Relaxed point defects in BAs (P63mc)

Each is one defect in a periodic cell, named by the atoms that it adds and removes. Nearby atoms may have rearranged, and its site needn't be the most stable one. Unless it was free, the lattice is the bulk crystal's, which may come from another functional.

One interstitial H atom (As36B36H, charge +1), loosely relaxed in HSE06:
73
Lattice="10.0986 0 0 5.0493 8.7456 0 0 0 11.1487" pbc="T T T"
B 8.336 4.89 0.019
B 11.754 4.861 0.001
B 6.687 7.715 0.031
B 9.943 2.043 0.061
As 3.362 1.935 2.082
As 6.722 1.941 2.081
As 10.077 1.957 2.112
As 5.03 4.852 2.08
As 8.391 4.864 2.096
As 11.767 4.859 2.086
As 6.717 7.764 2.103
As 10.09 7.77 2.082
As 13.453 7.773 2.082
B 1.674 0.972 2.767
B 5.045 0.967 2.778
B 8.403 0.971 2.786
B 3.352 3.884 2.776
B 6.715 3.885 2.781
B 10.085 3.901 2.79
B 5.031 6.796 2.78
B 8.41 6.805 2.784
B 11.774 6.803 2.781
As 1.677 0.971 4.86
As 5.047 0.969 4.861
As 8.409 0.97 4.871
As 3.355 3.885 4.863
As 6.721 3.887 4.864
As 10.089 3.891 4.874
As 5.039 6.797 4.863
As 8.409 6.801 4.865
As 11.774 6.802 4.866
B 6.72 7.767 5.549
B 3.361 1.938 5.55
B 6.724 1.942 5.56
B 10.093 1.941 5.566
B 5.035 4.853 5.561
B 8.399 4.857 5.561
B 11.769 4.857 5.564
B 10.089 7.771 5.561
B 13.455 7.77 5.562
As 3.375 1.94 7.633
As 6.729 1.943 7.643
As 5.033 4.85 7.647
As 8.397 4.854 7.642
As 11.77 4.856 7.65
As 6.721 7.745 7.628
As 10.094 7.77 7.645
As 13.454 7.768 7.646
As 10.097 1.939 7.662
B 1.702 0.943 8.306
B 5.055 0.969 8.344
B 8.415 0.97 8.341
B 3.351 3.88 8.346
B 6.719 3.886 8.348
B 10.082 3.893 8.348
B 5.036 6.795 8.345
B 8.411 6.798 8.338
B 11.776 6.8 8.351
As 1.889 0.796 10.36
As 5.083 0.962 10.431
As 8.4 0.964 10.42
As 3.336 3.872 10.43
As 6.699 3.887 10.434
As 10.019 4.002 10.434
As 5.018 6.781 10.431
As 8.415 6.815 10.426
As 11.776 6.803 10.437
H 11.052 2.178 10.641
B 3.412 1.923 11.146
B 6.739 1.946 11.145
B 5.013 4.842 11.145
B 10.097 7.772 11.146
B 13.455 7.773 11.147

One interstitial H atom (As36B36H, atomic moments summing to 0.6 μB), relaxed in HSE06:
73
Lattice="10.0986 0 0 5.0493 8.7456 0 0 0 11.1487" pbc="T T T"
B 3.368 1.954 0.015
B 6.655 1.958 0
B 5.051 4.873 0
B 8.423 4.86 0.014
B 11.785 4.88 0.014
B 13.434 7.723 0.004
B 6.727 7.798 0.015
B 10.09 7.782 0.005
B 10.364 2.113 0.14
As 3.38 1.957 2.099
As 6.745 1.955 2.082
As 5.055 4.874 2.087
As 8.425 4.87 2.1
As 11.79 4.884 2.099
As 6.735 7.795 2.101
As 10.099 7.786 2.091
As 13.472 7.798 2.083
As 10.168 1.998 2.157
B 1.716 0.987 2.835
B 5.066 0.986 2.79
B 8.45 1.005 2.764
B 3.375 3.905 2.794
B 6.74 3.905 2.784
B 10.117 3.929 2.835
B 5.057 6.819 2.786
B 8.419 6.818 2.797
B 11.791 6.83 2.79
As 1.694 0.982 4.907
As 5.048 0.984 4.873
As 8.422 0.988 4.867
As 3.37 3.901 4.881
As 6.735 3.903 4.871
As 10.104 3.91 4.907
As 5.054 6.814 4.873
As 8.417 6.816 4.886
As 11.781 6.814 4.873
B 3.369 1.958 5.589
B 6.725 1.959 5.553
B 10.098 1.956 5.596
B 5.05 4.87 5.578
B 8.414 4.872 5.591
B 11.787 4.874 5.589
B 6.732 7.783 5.592
B 10.099 7.786 5.582
B 13.464 7.778 5.553
As 6.705 1.961 7.628
As 13.455 7.761 7.628
As 10.085 1.949 7.695
As 3.357 1.958 7.671
As 5.049 4.871 7.667
As 8.415 4.869 7.677
As 11.78 4.863 7.671
As 6.73 7.787 7.678
As 10.094 7.784 7.67
B 8.364 0.956 8.296
B 1.679 0.99 8.383
B 5.039 0.988 8.365
B 3.369 3.902 8.372
B 6.734 3.897 8.362
B 10.101 3.897 8.382
B 5.047 6.819 8.363
B 8.414 6.815 8.376
B 11.779 6.807 8.366
As 8.003 0.748 10.266
As 6.737 3.893 10.448
As 5.047 6.822 10.448
As 1.725 0.996 10.47
As 5.007 0.989 10.453
As 3.367 3.9 10.459
As 10.134 3.938 10.469
As 8.407 6.81 10.463
As 11.767 6.783 10.454
H 9.35 1.55 10.969

One interstitial H atom (As36B36H, charge -1), loosely relaxed in HSE06:
73
Lattice="10.0986 0 0 5.0493 8.7456 0 0 0 11.1487" pbc="T T T"
As 3.347 1.948 2.076
As 10.08 1.932 2.06
As 6.686 1.968 2.073
As 11.775 4.847 2.072
As 5.061 4.87 2.082
As 8.441 4.857 2.077
As 13.461 7.73 2.075
As 6.742 7.8 2.079
As 10.11 7.783 2.083
B 10.13 3.87 2.748
B 1.682 1.012 2.753
B 5.01 1.009 2.76
B 3.374 3.896 2.77
B 6.75 3.9 2.774
B 5.066 6.818 2.777
B 8.425 6.81 2.762
B 11.793 6.756 2.759
B 7.867 0.662 3.056
H 6.9 0.109 3.591
As 1.705 0.993 4.846
As 10.125 3.899 4.842
As 5.072 0.991 4.851
As 8.448 0.994 4.943
As 3.382 3.899 4.859
As 6.754 3.896 4.864
As 5.067 6.821 4.866
As 8.435 6.816 4.852
As 11.806 6.815 4.852
B 3.385 1.951 5.562
B 6.748 1.961 5.598
B 10.138 1.969 5.57
B 5.067 4.871 5.559
B 8.437 4.87 5.552
B 11.796 4.874 5.56
B 6.751 7.79 5.554
B 10.115 7.786 5.552
B 13.484 7.782 5.598
As 3.381 1.952 7.648
As 5.063 4.871 7.648
As 8.429 4.869 7.64
As 11.797 4.869 7.645
As 6.746 7.784 7.643
As 10.115 7.785 7.646
As 6.738 1.956 7.671
As 10.118 1.957 7.657
As 13.476 7.775 7.67
B 1.707 0.98 8.348
B 10.115 3.908 8.346
B 8.432 6.814 8.346
B 5.062 0.983 8.363
B 8.431 0.983 8.363
B 3.384 3.899 8.352
B 6.748 3.904 8.357
B 5.068 6.814 8.36
B 11.795 6.81 8.362
As 1.708 0.992 10.428
As 5.071 0.984 10.448
As 3.383 3.899 10.438
As 6.753 3.902 10.442
As 10.124 3.901 10.427
As 5.071 6.819 10.445
As 8.432 6.815 10.437
As 11.8 6.819 10.447
As 8.457 0.999 10.452
B 3.382 1.956 11.141
B 6.758 1.957 11.142
B 10.154 1.976 11.141
B 5.066 4.871 11.141
B 8.437 4.868 11.137
B 11.797 4.869 11.138
B 6.75 7.793 11.139
B 10.11 7.783 11.145
B 13.485 7.794 11.143
